Relaxed point defects in Lu4Hf3O12 (P-1)

Each is one defect in a periodic cell, named by the atoms that it adds and removes. Nearby atoms may have rearranged, and its site needn't be the most stable one. Unless it was free, the lattice is the bulk crystal's, which may come from another functional.

One O vacancy (Hf18Lu24O71, charge +2), loosely relaxed in r2SCAN:
113
Lattice="-7.2972 6.2581 -0.0024 2.0277 2.4069 -12.1709 -11.4948 -6.2566 -0.0018" pbc="T T T"
O -7.997 -1.386 -11.783
O -9.029 4.887 -11.821
O -2.746 4.867 -11.8
O -10.14 -2.905 -11.678
O -11.186 3.354 -11.696
O -4.909 3.366 -11.734
Lu -6.899 4.235 -11.551
Lu -13.179 4.214 -11.524
Lu -0.644 4.199 -11.508
Hf -4.936 1.289 -11.076
O -6.997 1.698 -11.05
Hf -11.225 1.285 -11.007
O -13.301 1.671 -11.005
O -0.775 1.688 -11.04
Hf -6.012 7.538 -11.02
O -5.577 5.682 -10.254
O -10.815 -0.576 -10.186
O -4.6 -0.555 -10.243
Lu -10.028 4.432 -9.972
Lu -3.738 4.407 -9.955
Lu -8.96 -1.853 -9.927
O -3.545 2.138 -9.721
O -9.817 2.171 -9.651
O -16.099 2.144 -9.645
O -6.647 -2.405 -9.451
O -7.689 3.885 -9.49
O -1.395 3.852 -9.434
Hf -7.799 1.876 -9.185
Hf -14.115 1.845 -9.097
Hf -1.612 1.822 -9.124
O -8.067 -0.143 -8.784
O 0.37 1.334 -8.769
O -12.17 1.376 -8.688
O -5.889 1.403 -8.67
O -14.38 -0.187 -8.567
O -9.182 6.057 -8.618
Lu -11.931 -0.789 -8.269
Lu -5.684 -0.785 -8.303
Lu -6.676 5.433 -8.318
O -11.096 4.312 -8.005
O -4.795 4.259 -7.99
O -9.834 -1.913 -7.757
Lu -9.759 -4.044 -7.416
Lu -10.762 2.314 -7.327
O -2.232 2.065 -7.162
Lu -4.493 2.257 -7.244
O -8.524 1.876 -7.141
O -14.86 2.194 -7.132
Hf -8.793 -0.298 -6.883
Hf -15.112 -0.754 -6.713
Hf -9.89 5.565 -6.732
O -10.719 0.212 -6.56
O -5.448 6.412 -6.566
O -13.041 -1.412 -6.496
O -7.001 -1.407 -6.501
O -4.46 0.127 -6.515
O -7.824 4.856 -6.543
O -9.946 3.756 -5.695
O -11.176 -3.937 -5.64
O -12.281 2.225 -5.644
O -6.095 2.222 -5.617
O -3.688 3.738 -5.64
Hf -14.028 3.068 -5.488
Hf -7.902 3.126 -5.422
Hf -1.629 3.076 -5.438
O -8.286 0.241 -4.971
O -14.481 0.308 -5.022
O -1.939 0.352 -5.02
Lu -12.247 0.092 -4.893
Lu -7.008 6.385 -4.937
Lu -6.018 0.119 -4.849
O -5.651 -1.902 -4.207
O -6.738 4.38 -4.188
O -11.952 -1.894 -4.147
Lu -11.045 3.191 -3.861
Lu -4.84 3.189 -3.861
O -7.778 -3.573 -3.793
Lu -10.129 -3.096 -3.763
O -8.641 2.595 -3.557
O -10.887 1.02 -3.455
O -4.613 1.029 -3.459
O -2.362 2.605 -3.539
O -17.175 1.001 -3.44
Hf -15.205 0.551 -3.093
Hf -2.64 0.577 -3.061
Hf -8.937 0.56 -3.046
O -9.109 -1.47 -2.708
O -15.353 -1.442 -2.713
O -10.097 4.802 -2.721
O -6.949 0.239 -2.51
O -13.253 0.295 -2.48
O -0.702 0.264 -2.436
Lu -13.046 -1.985 -2.202
Lu -6.767 -2.001 -2.25
Lu -7.786 4.272 -2.212
O -12.219 2.971 -1.951
O -11.168 -3.296 -1.915
O -5.935 2.976 -1.923
O -15.994 0.752 -1.16
Hf -5.53 1.122 -1.156
Hf -10.772 -5.167 -1.109
O -9.751 0.722 -1.138
O -3.474 0.725 -1.147
Hf -11.816 1.128 -1.137
Lu -3.59 -1.796 -0.666
Lu -16.119 -1.821 -0.632
Lu -9.861 -1.81 -0.634
O -11.857 -0.955 -0.451
O -5.593 -0.965 -0.494
O -7.745 -2.481 -0.4
O -8.778 3.802 -0.369
O -6.605 5.301 -0.437
O -14 -2.467 -0.338

One O vacancy (Hf18Lu24O71, charge +1, atomic moments summing to 0.5 μB), loosely relaxed in r2SCAN:
113
Lattice="-7.2972 6.2581 -0.0024 2.0277 2.4069 -12.1709 -11.4948 -6.2566 -0.0018" pbc="T T T"
O -7.991 -1.379 -11.801
O -9.023 4.884 -11.811
O -2.75 4.873 -11.801
O -10.142 -2.897 -11.701
O -11.182 3.358 -11.707
O -4.912 3.365 -11.724
Lu -13.178 4.212 -11.528
Lu -6.903 4.227 -11.537
Lu -0.645 4.203 -11.516
Hf -4.941 1.286 -11.058
Hf -11.226 1.282 -11.015
O -13.292 1.676 -11.021
O -7.006 1.684 -11.037
O -0.762 1.683 -11.027
Hf -5.999 7.547 -11.021
O -10.823 -0.575 -10.219
O -4.585 -0.56 -10.243
O -5.587 5.688 -10.249
Lu -10.02 4.42 -9.965
Lu -3.738 4.405 -9.954
Lu -8.964 -1.85 -9.948
O -16.087 2.15 -9.662
O -3.538 2.137 -9.713
O -9.814 2.163 -9.668
O -6.641 -2.402 -9.465
O -7.684 3.872 -9.473
O -1.405 3.856 -9.448
Hf -7.816 1.856 -9.154
Hf -14.112 1.841 -9.103
Hf -1.593 1.829 -9.105
O -8.081 -0.17 -8.737
O -12.159 1.368 -8.709
O -5.889 1.392 -8.672
O 0.384 1.367 -8.727
O -14.391 -0.189 -8.589
O -9.166 6.057 -8.614
Lu -11.925 -0.797 -8.283
Lu -5.68 -0.791 -8.302
Lu -6.683 5.453 -8.308
O -11.086 4.299 -8.005
O -4.801 4.265 -7.996
O -9.914 -1.908 -7.873
Lu -9.727 -3.987 -7.336
Lu -10.779 2.295 -7.304
Lu -4.492 2.263 -7.25
O -2.242 2.076 -7.16
O -14.809 2.179 -7.162
O -8.542 1.872 -7.135
Hf -8.819 -0.41 -6.828
Hf -15.118 -0.742 -6.722
Hf -9.888 5.544 -6.732
O -5.454 6.417 -6.563
O -13.055 -1.395 -6.509
O -6.93 -1.372 -6.509
O -4.443 0.134 -6.524
O -10.731 0.197 -6.548
O -7.827 4.836 -6.538
O -9.957 3.741 -5.685
O -11.248 -3.983 -5.642
O -12.341 2.24 -5.637
O -6.082 2.231 -5.623
O -3.7 3.75 -5.646
Hf -14.127 3.106 -5.46
Hf -7.913 3.09 -5.422
Hf -1.633 3.096 -5.437
O -14.509 0.3 -5.018
O -8.249 0.329 -4.976
O -1.96 0.313 -5.014
Lu -12.268 0.109 -4.897
Lu -6.009 0.127 -4.862
Lu -7.02 6.377 -4.929
O -11.953 -1.887 -4.167
O -5.676 -1.887 -4.192
O -6.744 4.368 -4.184
Lu -10.061 -3.07 -3.867
Lu -11.079 3.194 -3.866
Lu -4.841 3.198 -3.862
O -7.673 -3.624 -3.635
O -17.159 1.014 -3.469
O -10.886 1.025 -3.463
O -4.616 1.037 -3.454
O -8.65 2.608 -3.541
O -2.364 2.598 -3.546
Hf -15.194 0.562 -3.083
Hf -8.93 0.567 -3.053
Hf -2.646 0.572 -3.066
O -15.349 -1.452 -2.709
O -9.084 -1.459 -2.714
O -10.112 4.802 -2.715
O -13.235 0.272 -2.48
O -6.95 0.251 -2.493
O -0.7 0.265 -2.451
Lu -13.024 -1.999 -2.213
Lu -6.761 -2.003 -2.232
Lu -7.79 4.27 -2.211
O -11.138 -3.283 -1.949
O -12.207 2.971 -1.936
O -5.938 2.977 -1.92
O -16.001 0.741 -1.158
Hf -5.533 1.122 -1.152
Hf -10.768 -5.143 -1.136
O -9.749 0.724 -1.138
O -3.476 0.722 -1.145
Hf -11.812 1.121 -1.141
Lu -9.855 -1.809 -0.653
Lu -3.587 -1.799 -0.654
Lu -16.117 -1.811 -0.642
O -11.85 -0.959 -0.453
O -5.587 -0.96 -0.474
O -14 -2.472 -0.356
O -7.742 -2.477 -0.384
O -8.776 3.796 -0.365
O -6.608 5.306 -0.447

One Lu vacancy (Hf18Lu23O72, charge -3), loosely relaxed in r2SCAN:
113
Lattice="-7.2972 6.2581 -0.0024 2.0277 2.4069 -12.1709 -11.4948 -6.2566 -0.0018" pbc="T T T"
O -7.997 -1.397 -11.775
O -9.019 4.893 -11.794
O -2.759 4.879 -11.822
O -10.161 -2.917 -11.722
O -4.917 3.349 -11.739
O -11.163 3.37 -11.691
Lu -13.18 4.179 -11.495
Lu -6.899 4.219 -11.516
Lu -0.648 4.19 -11.535
O -0.839 1.773 -11.113
Hf -11.225 1.265 -10.986
Hf -4.949 1.288 -11.034
O -13.246 1.7 -11.037
O -7.009 1.683 -11.037
Hf -6.034 7.533 -10.968
O -10.798 -0.599 -10.28
O -5.554 5.637 -10.303
O -4.56 -0.567 -10.247
Lu -3.721 4.394 -9.964
Lu -8.964 -1.95 -9.893
O -15.931 2.09 -9.943
Lu -9.99 4.409 -9.944
O -9.768 2.148 -9.717
O -3.5 2.129 -9.736
O -7.667 3.892 -9.465
O -1.397 3.878 -9.47
O -6.634 -2.405 -9.437
Hf -14.132 1.807 -9.07
Hf -7.822 1.847 -9.095
Hf -1.518 1.847 -9.107
O 0.414 1.293 -8.998
O -12.087 1.331 -8.776
O -14.416 -0.205 -8.68
O -5.843 1.42 -8.724
O -8.046 -0.185 -8.627
O -9.201 6.092 -8.603
Lu -11.844 -0.839 -8.296
Lu -5.68 -0.768 -8.314
Lu -6.618 5.527 -8.288
O -9.994 -1.913 -7.987
O -11.082 4.264 -8.005
O -4.772 4.285 -8.036
Lu -10.776 2.262 -7.262
Lu -4.457 2.318 -7.262
O -8.523 2.152 -7.197
O -2.218 2.17 -7.177
O -14.541 1.969 -7.12
Hf -8.876 -0.81 -6.743
Hf -15.147 -0.581 -6.748
Hf -9.894 5.512 -6.733
O -4.429 0.173 -6.569
O -7.849 4.864 -6.55
O -6.776 -1.389 -6.535
O -13.047 -1.296 -6.526
O -10.669 0.184 -6.51
O -5.49 6.31 -6.498
O -3.731 3.84 -5.664
O -12.302 2.27 -5.578
O -6.072 2.256 -5.647
O -9.979 3.748 -5.649
Hf -6.937 -3.167 -5.473
O -8.864 -2.382 -5.508
O -11.453 -4.04 -5.385
Hf -7.924 3.098 -5.436
Hf -1.647 3.2 -5.442
O -2.039 0.226 -5.008
O -14.51 0.289 -4.951
O -8.24 0.396 -5.026
Lu -7.016 6.398 -4.969
Lu -6.022 0.121 -4.929
Lu -12.275 0.158 -4.918
O -5.713 -1.868 -4.162
O -6.767 4.369 -4.171
O -11.976 -1.809 -4.137
Lu -10.111 -3.101 -3.918
Lu -11.123 3.198 -3.861
Lu -4.844 3.224 -3.886
O -2.418 2.625 -3.565
O -7.595 -3.686 -3.518
O -4.645 1.044 -3.503
O -8.672 2.608 -3.529
O -17.163 0.983 -3.427
O -10.906 1.023 -3.433
Hf -8.936 0.559 -3.09
Hf -2.669 0.588 -3.104
Hf -15.199 0.57 -3.046
O -15.362 -1.463 -2.677
O -9.097 -1.459 -2.686
O -10.141 4.815 -2.701
O -6.978 0.262 -2.485
O -0.746 0.295 -2.454
O -13.247 0.263 -2.412
Lu -13.029 -1.994 -2.203
Lu -6.786 -2.006 -2.229
Lu -7.81 4.29 -2.215
O -11.177 -3.288 -1.917
O -12.216 2.965 -1.914
O -5.957 2.968 -1.937
O -3.513 0.766 -1.191
Hf -5.556 1.13 -1.169
Hf -10.783 -5.155 -1.132
O -16.007 0.733 -1.117
O -9.739 0.752 -1.145
Hf -11.804 1.114 -1.131
Lu -3.604 -1.796 -0.655
Lu -16.127 -1.791 -0.627
Lu -9.863 -1.844 -0.639
O -5.601 -0.964 -0.485
O -6.623 5.299 -0.547
O -14.01 -2.475 -0.364
O -7.745 -2.495 -0.361
O -11.836 -0.959 -0.45
O -8.8 3.8 -0.36

One Lu vacancy (Hf18Lu23O72, charge -2, atomic moments summing to 0.9 μB), loosely relaxed in r2SCAN:
113
Lattice="-7.2972 6.2581 -0.0024 2.0277 2.4069 -12.1709 -11.4948 -6.2566 -0.0018" pbc="T T T"
O -7.984 -1.396 -11.787
O -9.017 4.885 -11.803
O -2.751 4.87 -11.818
O -10.151 -2.911 -11.725
O -4.916 3.348 -11.736
O -11.157 3.355 -11.681
Lu -13.163 4.182 -11.506
Lu -6.896 4.217 -11.516
Lu -0.649 4.158 -11.527
O -0.84 1.76 -11.105
Hf -11.214 1.28 -10.977
Hf -4.945 1.286 -11.041
O -13.237 1.705 -11.036
O -7.008 1.675 -11.03
Hf -6.034 7.534 -10.976
O -4.557 -0.57 -10.251
O -5.562 5.643 -10.296
O -10.775 -0.622 -10.207
Lu -8.928 -1.953 -9.955
Lu -3.728 4.387 -9.966
O -15.93 2.1 -9.944
Lu -9.983 4.413 -9.946
O -3.515 2.128 -9.727
O -9.775 2.153 -9.695
O -7.669 3.882 -9.461
O -1.404 3.87 -9.468
O -6.641 -2.397 -9.444
Hf -14.138 1.815 -9.076
Hf -1.527 1.841 -9.099
Hf -7.824 1.85 -9.097
O 0.416 1.313 -8.997
O -12.097 1.349 -8.778
O -14.378 -0.213 -8.677
O -5.862 1.398 -8.705
O -8.111 -0.203 -8.633
O -9.18 6.087 -8.599
Lu -11.967 -0.792 -8.298
Lu -5.66 -0.775 -8.311
Lu -6.626 5.534 -8.286
O -10.014 -1.917 -8.002
O -11.077 4.271 -8.008
O -4.772 4.296 -8.033
Lu -10.767 2.266 -7.269
Lu -4.461 2.32 -7.26
O -8.516 2.103 -7.178
O -2.222 2.17 -7.173
O -14.568 1.951 -7.126
Hf -8.832 -0.694 -6.712
Hf -15.155 -0.576 -6.738
Hf -9.887 5.516 -6.727
O -4.422 0.171 -6.566
O -6.781 -1.372 -6.535
O -13.047 -1.304 -6.509
O -10.684 0.175 -6.539
O -7.844 4.862 -6.546
O -5.495 6.316 -6.5
O -9.975 3.743 -5.657
O -3.736 3.841 -5.659
O -8.932 -2.37 -5.626
O -12.321 2.27 -5.596
O -6.07 2.254 -5.637
Hf -6.94 -3.166 -5.5
O -11.452 -4.036 -5.391
Hf -7.914 3.107 -5.433
Hf -1.656 3.19 -5.428
O -2.036 0.227 -5.003
O -8.229 0.376 -5.013
Lu -7.021 6.401 -4.96
Lu -5.998 0.127 -4.916
Lu -12.282 0.155 -4.905
O -14.511 0.279 -4.947
O -5.716 -1.875 -4.173
O -6.759 4.372 -4.168
O -11.982 -1.815 -4.126
Lu -10.104 -3.096 -3.931
Lu -11.124 3.201 -3.867
Lu -4.836 3.225 -3.876
O -7.634 -3.667 -3.575
O -4.639 1.045 -3.488
O -8.659 2.608 -3.534
O -2.416 2.622 -3.549
O -17.165 0.985 -3.42
O -10.899 1.031 -3.44
Hf -8.932 0.57 -3.072
Hf -2.665 0.583 -3.096
Hf -15.196 0.573 -3.048
O -15.346 -1.462 -2.655
O -9.095 -1.454 -2.71
O -10.141 4.809 -2.703
O -6.973 0.258 -2.486
O -0.742 0.286 -2.454
O -13.243 0.27 -2.421
Lu -13.032 -1.998 -2.19
Lu -6.787 -2.008 -2.24
Lu -7.804 4.284 -2.209
O -11.163 -3.285 -1.925
O -12.221 2.961 -1.92
O -5.949 2.969 -1.929
Hf -10.776 -5.161 -1.156
O -3.508 0.754 -1.181
Hf -5.553 1.126 -1.169
O -15.999 0.746 -1.126
O -9.737 0.738 -1.143
Hf -11.801 1.112 -1.135
Lu -9.86 -1.831 -0.653
Lu -3.609 -1.799 -0.659
Lu -16.123 -1.8 -0.612
O -5.604 -0.967 -0.489
O -6.611 5.299 -0.545
O -7.748 -2.495 -0.37
O -11.835 -0.957 -0.445
O -8.803 3.799 -0.356
O -13.98 -2.491 -0.313

One Hf vacancy (Hf17Lu24O72, charge -4), loosely relaxed in r2SCAN:
113
Lattice="-7.2972 6.2581 -0.0024 2.0277 2.4069 -12.1709 -11.4948 -6.2566 -0.0018" pbc="T T T"
O -7.994 -1.411 -11.843
O -9.029 4.892 -11.783
O -2.75 4.916 -11.8
O -10.161 -2.911 -11.738
O -11.187 3.374 -11.701
O -4.878 3.39 -11.666
Lu -13.186 4.208 -11.523
Lu -6.907 4.197 -11.517
Lu -0.63 4.23 -11.512
O -13.293 1.675 -11.075
O -6.98 1.791 -11.093
Hf -11.237 1.293 -10.985
Hf -4.963 1.302 -10.982
O -0.754 1.702 -11.025
Hf -5.986 7.541 -10.987
O -10.799 -0.559 -10.295
O -5.574 5.678 -10.259
O -4.567 -0.565 -10.243
Lu -8.951 -1.827 -9.896
Lu -10.007 4.405 -9.928
Lu -3.706 4.405 -9.948
O -16.002 2.099 -9.766
O -3.496 2.133 -9.693
O -9.774 2.163 -9.743
O -6.592 -2.453 -9.481
O -7.689 3.912 -9.507
O -1.449 3.873 -9.495
O -7.901 -0.158 -9.065
Hf -14.075 1.803 -9.121
Hf -7.833 1.807 -9.118
Hf -1.533 1.855 -9.082
O -12.078 1.382 -8.848
O -5.823 1.458 -8.761
O 0.416 1.309 -8.746
O -14.388 -0.204 -8.642
O -9.182 6.078 -8.6
Lu -11.805 -0.821 -8.262
Lu -5.781 -0.775 -8.333
Lu -6.693 5.431 -8.285
O -10.24 -2.23 -8.241
O -11.067 4.241 -7.988
O -4.778 4.297 -8.006
Lu -10.715 2.186 -7.261
O -8.476 2.225 -7.25
Lu -4.447 2.288 -7.296
Lu -9.676 -3.94 -7.218
O -14.7 2.019 -7.19
O -2.207 2.169 -7.175
Hf -15.104 -0.673 -6.742
Hf -9.89 5.441 -6.739
O -10.884 0.193 -6.599
O -4.379 0.191 -6.604
O -13.087 -1.383 -6.546
O -6.624 -1.436 -6.495
O -7.841 4.876 -6.514
O -5.468 6.399 -6.527
O -5.986 2.301 -5.695
O -11.366 -4.059 -5.598
O -8.889 -2.811 -5.575
O -12.335 2.279 -5.564
O -9.954 3.689 -5.621
O -3.707 3.806 -5.646
Hf -6.905 -3.086 -5.467
Hf -7.936 2.905 -5.373
Hf -1.654 3.154 -5.441
Lu -12.226 0.143 -4.99
Lu -6.011 0.117 -5.05
O -2.043 0.242 -4.998
O -14.514 0.287 -4.991
O -8.055 0.822 -4.885
Lu -7.08 6.332 -4.918
O -11.979 -1.87 -4.174
O -6.785 4.31 -4.158
O -5.714 -1.806 -4.095
Lu -10.092 -3.065 -3.891
Lu -4.856 3.194 -3.89
Lu -11.144 3.193 -3.845
O -2.401 2.599 -3.557
O -17.167 1.004 -3.462
O -4.677 1.022 -3.484
O -7.536 -3.673 -3.422
O -10.922 1.002 -3.439
O -8.794 2.691 -3.377
Hf -15.179 0.6 -3.079
Hf -8.926 0.617 -3.071
Hf -2.709 0.572 -3.081
O -15.358 -1.466 -2.719
O -9.105 -1.435 -2.725
O -10.197 4.842 -2.666
O -0.734 0.262 -2.488
O -13.263 0.253 -2.387
O -7.042 0.284 -2.292
Lu -13.034 -1.981 -2.216
Lu -6.766 -1.971 -2.19
Lu -7.821 4.278 -2.195
O -11.2 -3.286 -1.916
O -12.213 2.977 -1.886
O -5.948 2.978 -1.919
Hf -10.781 -5.141 -1.142
O -16.02 0.706 -1.147
O -9.768 0.768 -1.141
O -3.497 0.778 -1.145
Hf -11.815 1.118 -1.131
Hf -5.562 1.139 -1.113
Lu -16.119 -1.788 -0.671
Lu -9.853 -1.805 -0.641
Lu -3.601 -1.812 -0.616
O -6.622 5.299 -0.472
O -14.011 -2.467 -0.383
O -11.836 -0.954 -0.45
O -5.571 -0.952 -0.409
O -7.755 -2.464 -0.338
O -8.788 3.8 -0.345

One Hf vacancy (Hf17Lu24O72, charge -3, atomic moments summing to 0.9 μB), loosely relaxed in r2SCAN:
113
Lattice="-7.2972 6.2581 -0.0024 2.0277 2.4069 -12.1709 -11.4948 -6.2566 -0.0018" pbc="T T T"
O -7.996 -1.403 -11.832
O -9.03 4.886 -11.793
O -2.751 4.91 -11.796
O -10.157 -2.901 -11.726
O -11.187 3.366 -11.704
O -4.884 3.389 -11.672
Lu -13.182 4.21 -11.526
Lu -6.906 4.203 -11.525
Lu -0.637 4.223 -11.524
O -13.298 1.672 -11.066
O -6.983 1.781 -11.092
Hf -11.237 1.296 -10.994
Hf -4.962 1.301 -10.989
O -0.754 1.695 -11.021
Hf -5.99 7.55 -10.992
O -10.816 -0.563 -10.272
O -4.567 -0.565 -10.243
O -5.573 5.695 -10.248
Lu -3.719 4.405 -9.952
Lu -8.947 -1.8 -9.908
Lu -10.005 4.409 -9.938
O -16.037 2.143 -9.719
O -3.501 2.141 -9.695
O -9.784 2.161 -9.727
O -6.599 -2.445 -9.481
O -7.684 3.913 -9.512
O -1.432 3.864 -9.493
Hf -14.09 1.819 -9.125
Hf -7.826 1.819 -9.122
Hf -1.549 1.843 -9.085
O -7.913 -0.156 -9.046
O -12.094 1.397 -8.83
O -5.825 1.454 -8.762
O 0.413 1.348 -8.725
O -14.371 -0.206 -8.641
O -9.173 6.074 -8.605
Lu -11.91 -0.784 -8.299
Lu -5.775 -0.773 -8.325
Lu -6.699 5.439 -8.284
O -10.246 -2.143 -8.137
O -11.061 4.244 -7.994
O -4.782 4.303 -8.004
Lu -10.694 2.221 -7.291
O -8.476 2.223 -7.254
Lu -4.452 2.288 -7.292
Lu -9.67 -3.969 -7.203
O -14.707 2.003 -7.185
O -2.211 2.163 -7.176
Hf -15.107 -0.685 -6.737
Hf -9.882 5.45 -6.733
O -10.895 0.187 -6.616
O -4.379 0.186 -6.609
O -6.625 -1.45 -6.499
O -13.085 -1.381 -6.534
O -7.836 4.876 -6.514
O -5.464 6.403 -6.523
O -5.986 2.293 -5.691
O -11.356 -4.06 -5.6
O -8.888 -2.801 -5.588
O -12.314 2.243 -5.596
O -9.952 3.689 -5.632
O -3.704 3.804 -5.644
Hf -6.893 -3.099 -5.473
Hf -7.929 2.905 -5.37
Hf -1.655 3.136 -5.44
Lu -6.007 0.109 -5.045
O -14.513 0.287 -4.989
O -2.039 0.251 -5
Lu -12.257 0.129 -4.945
O -8.06 0.815 -4.896
Lu -7.083 6.327 -4.909
O -11.97 -1.876 -4.177
O -6.781 4.307 -4.157
O -5.7 -1.834 -4.112
Lu -10.084 -3.072 -3.887
Lu -4.853 3.186 -3.888
Lu -11.123 3.193 -3.847
O -2.395 2.597 -3.555
O -17.165 1.003 -3.46
O -10.914 0.998 -3.452
O -4.672 1.015 -3.486
O -7.54 -3.676 -3.447
O -8.789 2.69 -3.383
Hf -15.183 0.593 -3.072
Hf -8.917 0.614 -3.076
Hf -2.708 0.568 -3.081
O -15.356 -1.467 -2.716
O -9.099 -1.435 -2.735
O -10.191 4.838 -2.668
O -0.728 0.262 -2.483
O -13.25 0.245 -2.414
O -7.03 0.272 -2.313
Lu -13.033 -1.993 -2.215
Lu -6.758 -1.981 -2.2
Lu -7.818 4.278 -2.195
O -11.188 -3.285 -1.918
O -12.208 2.97 -1.895
O -5.948 2.977 -1.916
Hf -10.78 -5.141 -1.143
O -16.018 0.712 -1.145
O -9.765 0.762 -1.147
O -3.497 0.772 -1.146
Hf -11.812 1.114 -1.137
Hf -5.562 1.133 -1.117
Lu -16.12 -1.795 -0.668
Lu -9.847 -1.798 -0.648
Lu -3.603 -1.812 -0.621
O -6.619 5.304 -0.457
O -14.008 -2.467 -0.375
O -11.838 -0.958 -0.449
O -5.573 -0.954 -0.413
O -7.753 -2.468 -0.348
O -8.786 3.804 -0.342

One interstitial O atom (Hf18Lu24O73, charge -2), loosely relaxed in r2SCAN:
115
Lattice="-7.2972 6.2581 -0.0024 2.0277 2.4069 -12.1709 -11.4948 -6.2566 -0.0018" pbc="T T T"
O -7.871 -1.64 -11.862
O -10.163 -2.877 -11.758
O -11.056 3.304 -11.777
O -9.016 4.932 -11.8
O -2.717 4.934 -11.795
O -4.839 3.435 -11.729
Lu -13.088 4.071 -11.502
Lu -6.885 4.228 -11.521
Lu -0.666 4.199 -11.49
Hf -10.868 1.207 -11.169
O -6.87 1.885 -11.152
Hf -4.941 1.287 -11.03
O -13.129 1.664 -10.953
O -0.766 1.729 -11.02
Hf -5.974 7.593 -11.017
O -8.927 0.493 -10.76
O -11.086 -0.617 -10.193
O -4.562 -0.585 -10.246
O -5.622 5.708 -10.249
Lu -9.025 -1.64 -10.01
Lu -3.751 4.423 -9.966
Lu -10.018 4.425 -9.945
O -3.568 2.133 -9.675
O -16.093 2.169 -9.683
O -6.609 -2.399 -9.464
O -10.056 2.276 -9.482
O -7.754 3.812 -9.515
O -1.5 3.847 -9.42
Hf -7.977 1.709 -9.301
Hf -1.592 1.841 -9.095
Hf -14.095 1.852 -9.101
O -5.955 1.355 -8.792
O 0.355 1.366 -8.705
O -14.472 -0.201 -8.623
O -9.155 6.058 -8.626
O -8.05 -0.25 -8.473
Lu -11.985 -0.779 -8.253
Lu -5.71 -0.792 -8.297
O -12.337 1.344 -8.325
Lu -6.749 5.433 -8.34
O -10.053 -1.945 -8.012
O -11.093 4.346 -7.956
O -4.859 4.267 -8.024
Lu -9.725 -3.96 -7.32
Lu -10.76 2.311 -7.282
Lu -4.557 2.26 -7.328
O -14.825 2.145 -7.165
O -8.51 2.102 -7.231
O -2.283 2.057 -7.161
Hf -15.166 -0.729 -6.753
Hf -8.869 -0.721 -6.683
Hf -2.612 -0.695 -6.737
O -5.488 6.416 -6.569
O -13.102 -1.386 -6.493
O -6.776 -1.396 -6.466
O -10.678 0.166 -6.487
O -4.445 0.19 -6.541
O -7.842 4.889 -6.53
O -6.085 2.234 -5.652
O -3.737 3.749 -5.686
O -9.978 3.791 -5.654
O -11.318 -4.03 -5.637
O -8.966 -2.487 -5.633
O -12.358 2.262 -5.558
Hf -7.926 3.088 -5.51
Hf -1.654 3.09 -5.463
Hf -6.895 -3.156 -5.437
O -14.557 0.324 -5.054
O -8.234 0.323 -5.002
O -1.991 0.294 -5
Lu -12.29 0.146 -4.909
Lu -6.007 0.122 -4.901
Lu -7.047 6.374 -4.916
O -11.929 -1.881 -4.21
O -6.711 4.373 -4.2
O -5.719 -1.866 -4.135
Lu -11.12 3.217 -3.881
Lu -4.846 3.196 -3.89
Lu -10.061 -3.055 -3.834
O -8.62 2.609 -3.593
O -2.344 2.583 -3.581
O -7.65 -3.651 -3.535
O -10.881 1.043 -3.471
O -4.603 1.037 -3.491
O -17.165 1.011 -3.436
Hf -15.176 0.554 -3.106
Hf -8.918 0.579 -3.059
Hf -2.65 0.563 -3.067
O -15.294 -1.487 -2.745
O -9.096 -1.433 -2.655
O -10.126 4.803 -2.713
O -13.217 0.315 -2.601
O -0.693 0.208 -2.489
O -6.947 0.282 -2.475
Lu -12.996 -1.984 -2.295
Lu -6.793 -1.985 -2.195
Lu -7.779 4.228 -2.234
O -11.157 -3.336 -1.9
O -12.212 3.017 -1.94
O -5.91 2.99 -1.93
Hf -10.721 -5.216 -1.176
O -15.921 0.593 -1.17
O -3.491 0.732 -1.153
O -9.688 0.961 -1.207
Hf -11.747 1.174 -1.231
Hf -5.537 1.151 -1.144
O -11.772 -0.881 -0.775
Lu -16.008 -1.753 -0.618
Lu -3.581 -1.786 -0.646
Lu -9.869 -1.966 -0.498
O -5.591 -0.95 -0.459
O -13.891 -2.486 -0.421
O -8.766 3.852 -0.372
O -6.56 5.286 -0.429
O -7.733 -2.539 -0.338
